Relaxed surfaces of IrRu3Mg2Pt2O16 (Imm2)

Miller indices refer to the conventional cell with roughly a = 6.3 Å, b = 6.4 Å, c = 12.5 Å. A slab's termination, or an adsorbate's site, needn't be the most stable one. Unless it was free, the lattice is the bulk crystal's, which may come from another functional.

A (010) slab (4 Ir, 8 Mg, 64 O, 8 Pt and 12 Ru atoms), relaxed in r2SCAN:
96
Lattice="6.3537 0 0 0 12.3993 0 0 0 26.6406" pbc="T T F"
O 0 4.653 7.187
O 0 10.845 7.218
O 0 1.566 7.257
O 0 7.737 7.252
Ru 0 3.127 8.309
O 1.939 3.098 8.314
O 4.415 3.098 8.314
Ru 0 6.192 8.336
O 1.924 6.21 8.334
O 4.429 6.21 8.334
Ru 0 9.308 8.312
O 1.934 9.285 8.312
O 4.419 9.285 8.312
Ir 0 0.005 8.417
O 1.909 0.014 8.396
O 4.445 0.014 8.396
Pt 3.177 1.566 8.448
Pt 3.177 7.747 8.411
Mg 3.177 4.656 8.58
Mg 3.177 10.832 8.574
O 0 4.664 9.578
O 0 7.746 9.65
O 0 10.81 9.583
O 0 1.569 9.651
O 3.177 10.865 10.543
O 3.177 1.515 10.582
O 3.177 4.657 10.55
O 3.177 7.752 10.583
Mg 0 4.646 11.617
Mg 0 10.855 11.626
O 1.255 0.014 11.678
O 5.099 0.014 11.678
Pt 0 1.55 11.659
O 1.296 3.08 11.677
O 5.058 3.08 11.677
O 1.265 6.208 11.702
O 5.089 6.208 11.702
Pt 0 7.755 11.663
O 1.295 9.284 11.679
O 5.059 9.284 11.679
Ru 3.177 12.379 11.72
Ru 3.177 3.113 11.762
Ir 3.177 6.194 11.76
Ru 3.177 9.32 11.763
O 3.177 1.55 12.988
O 3.177 4.628 12.961
O 3.177 7.76 12.987
O 3.177 10.864 12.961
O 0 1.561 13.653
O 0 4.664 13.679
O 0 7.75 13.652
O 0 10.827 13.68
O 1.912 0.009 14.938
O 4.442 0.009 14.938
Ru 0 3.121 14.878
Ru 0 6.179 14.92
Ru 0 9.313 14.878
Ir 0 12.394 14.88
Pt 3.177 1.555 14.977
O 1.882 3.085 14.961
O 4.472 3.085 14.961
Mg 3.177 4.655 15.014
O 1.922 6.214 14.962
O 4.432 6.214 14.962
Pt 3.177 7.749 14.982
O 1.881 9.28 14.963
O 4.472 9.28 14.963
Mg 3.177 10.846 15.023
O 0 1.553 16.057
O 0 4.665 16.098
O 0 7.714 16.058
O 0 10.856 16.09
O 3.177 1.546 16.99
O 3.177 7.768 16.989
O 3.177 4.61 17.058
O 3.177 10.863 17.062
Mg 0 4.632 18.066
Mg 0 10.855 18.06
Pt 0 1.546 18.229
O 1.268 6.213 18.244
Ir 3.177 6.204 18.223
O 5.085 6.213 18.244
Pt 0 7.765 18.192
O 1.253 0.009 18.307
O 5.101 0.009 18.307
O 1.243 3.085 18.328
Ru 3.177 3.108 18.329
O 5.111 3.085 18.328
O 1.238 9.297 18.326
Ru 3.177 9.326 18.332
O 5.116 9.297 18.326
Ru 3.177 12.391 18.304
O 3.177 1.537 19.388
O 3.177 4.645 19.422
O 3.177 7.765 19.383
O 3.177 10.852 19.453

A (010) slab with H2O added as an adsorbate (2 H, 4 Ir, 8 Mg, 65 O, 8 Pt and 12 Ru atoms, net moment 1.1 μB), relaxed in r2SCAN with the first 48 atoms held:
99
Lattice="6.3537 0 0 0 12.3993 0 0 0 26.6406" pbc="T T F"
O 0 4.653 5.937
O 0 1.566 6.007
O 0 7.737 6.002
O 0 10.845 5.968
O 1.909 0.014 7.146
O 4.445 0.014 7.146
Ru 0 3.127 7.059
O 1.939 3.098 7.064
O 4.415 3.098 7.064
Ru 0 6.192 7.086
O 1.924 6.21 7.084
O 4.429 6.21 7.084
Ru 0 9.308 7.062
O 1.934 9.285 7.062
O 4.419 9.285 7.062
Ir 0 0.005 7.167
Pt 3.177 1.566 7.198
Pt 3.177 7.747 7.161
Mg 3.177 4.656 7.33
Mg 3.177 10.832 7.324
O 0 4.664 8.328
O 0 10.81 8.333
O 0 1.569 8.401
O 0 7.746 8.4
O 3.177 1.515 9.332
O 3.177 4.657 9.3
O 3.177 7.752 9.333
O 3.177 10.865 9.293
O 1.255 0.014 10.428
O 5.099 0.014 10.428
Pt 0 1.55 10.409
O 1.296 3.08 10.427
O 5.058 3.08 10.427
Mg 0 4.646 10.367
Pt 0 7.755 10.413
O 1.295 9.284 10.429
O 5.059 9.284 10.429
Mg 0 10.855 10.376
Ru 3.177 3.113 10.512
O 1.265 6.208 10.452
Ir 3.177 6.194 10.51
O 5.089 6.208 10.452
Ru 3.177 9.32 10.513
Ru 3.177 12.379 10.47
O 3.177 1.55 11.738
O 3.177 4.628 11.711
O 3.177 7.76 11.737
O 3.177 10.864 11.711
O 0.024 1.559 12.424
O 0.025 4.652 12.434
O 0.026 7.75 12.394
O 0.027 10.845 12.435
Ru 0.018 3.124 13.643
Ru 0.019 9.309 13.619
Ir 0.017 12.389 13.649
O 1.93 0.012 13.727
O 4.46 0.005 13.667
Pt 3.205 1.552 13.72
O 1.897 3.076 13.74
O 4.492 3.085 13.69
Ru 0.019 6.185 13.661
O 1.942 6.215 13.728
O 4.45 6.216 13.675
Pt 3.2 7.749 13.726
O 1.9 9.278 13.722
O 4.492 9.278 13.681
Mg 3.196 4.656 13.757
Mg 3.196 10.843 13.767
O 6.35 4.689 14.836
O 0.001 7.714 14.805
O 6.349 10.835 14.829
O 6.319 1.548 14.899
O 3.315 1.526 15.726
O 3.251 7.764 15.736
O 3.291 4.625 15.792
O 3.304 10.834 15.802
O 1.338 3.11 16.84
Mg 0.058 4.63 16.796
Mg 0.048 10.835 16.781
Pt 0.113 1.538 16.875
Pt 0.068 7.756 16.945
O 1.334 12.36 16.864
Ru 3.266 3.088 17.033
O 1.335 6.202 16.969
Ir 3.244 6.195 16.967
O 5.152 6.209 17.023
O 1.304 9.292 17.046
Ru 3.264 12.382 17.013
O 5.2 3.076 17.095
Ru 3.244 9.313 17.076
O 5.181 9.28 17.122
O 5.205 0.001 17.156
O 3.218 4.617 18.138
O 3.215 7.754 18.134
O 3.071 1.532 18.199
O 3.211 10.86 18.181
H 1.552 1.529 18.84
O 0.539 1.586 18.911
H 0.22 0.759 19.3

A (010) slab with NH3 added as an adsorbate (3 H, 4 Ir, 8 Mg, 1 N, 64 O, 8 Pt and 12 Ru atoms, net moment 1.1 μB), relaxed in r2SCAN with the first 48 atoms held:
100
Lattice="6.3537 0 0 0 12.3993 0 0 0 26.6406" pbc="T T F"
O 0 4.653 5.937
O 0 1.566 6.007
O 0 7.737 6.002
O 0 10.845 5.968
O 1.909 0.014 7.146
O 4.445 0.014 7.146
Ru 0 3.127 7.059
O 1.939 3.098 7.064
O 4.415 3.098 7.064
Ru 0 6.192 7.086
O 1.924 6.21 7.084
O 4.429 6.21 7.084
Ru 0 9.308 7.062
O 1.934 9.285 7.062
O 4.419 9.285 7.062
Ir 0 0.005 7.167
Pt 3.177 1.566 7.198
Pt 3.177 7.747 7.161
Mg 3.177 4.656 7.33
Mg 3.177 10.832 7.324
O 0 4.664 8.328
O 0 10.81 8.333
O 0 1.569 8.401
O 0 7.746 8.4
O 3.177 1.515 9.332
O 3.177 4.657 9.3
O 3.177 7.752 9.333
O 3.177 10.865 9.293
O 1.255 0.014 10.428
O 5.099 0.014 10.428
Pt 0 1.55 10.409
O 1.296 3.08 10.427
O 5.058 3.08 10.427
Mg 0 4.646 10.367
Pt 0 7.755 10.413
O 1.295 9.284 10.429
O 5.059 9.284 10.429
Mg 0 10.855 10.376
Ru 3.177 3.113 10.512
O 1.265 6.208 10.452
Ir 3.177 6.194 10.51
O 5.089 6.208 10.452
Ru 3.177 9.32 10.513
Ru 3.177 12.379 10.47
O 3.177 1.55 11.738
O 3.177 4.628 11.711
O 3.177 7.76 11.737
O 3.177 10.864 11.711
O 6.347 1.558 12.422
O 6.348 4.655 12.432
O 6.347 7.75 12.393
O 6.347 10.843 12.435
Ru 6.349 3.118 13.639
Ru 6.349 9.31 13.618
Ir 6.349 12.394 13.649
O 1.907 0.008 13.689
O 4.438 0.01 13.707
Pt 3.169 1.553 13.723
O 1.875 3.082 13.706
O 4.469 3.08 13.721
O 1.919 6.215 13.696
O 4.426 6.215 13.711
Ru 6.35 6.185 13.655
Pt 3.171 7.749 13.727
O 1.877 9.278 13.696
O 4.468 9.278 13.707
Mg 3.172 4.656 13.759
Mg 3.172 10.843 13.767
O 0.003 4.686 14.826
O 0.001 7.715 14.804
O 0.003 10.835 14.825
O 0.011 1.551 14.896
O 3.136 1.535 15.734
O 3.158 7.764 15.74
O 3.145 4.619 15.799
O 3.143 10.833 15.803
Mg 6.342 4.64 16.769
Mg 6.343 10.828 16.773
Pt 6.328 1.536 16.914
Pt 6.338 7.756 16.95
Ru 3.157 3.093 17.05
O 5.093 3.111 16.977
O 1.253 6.208 17.006
Ir 3.161 6.197 16.971
O 5.07 6.205 16.989
Ru 3.158 12.38 17.023
O 5.09 12.365 16.967
O 1.215 3.105 17.072
O 1.223 9.284 17.101
Ru 3.161 9.315 17.079
O 5.099 9.287 17.078
O 1.219 12.372 17.062
O 3.17 7.755 18.139
O 3.207 1.53 18.18
O 3.17 4.624 18.164
O 3.171 10.856 18.197
N 6.222 1.528 18.944
H 5.23 1.524 19.187
H 0.338 0.698 19.294
H 0.334 2.357 19.304
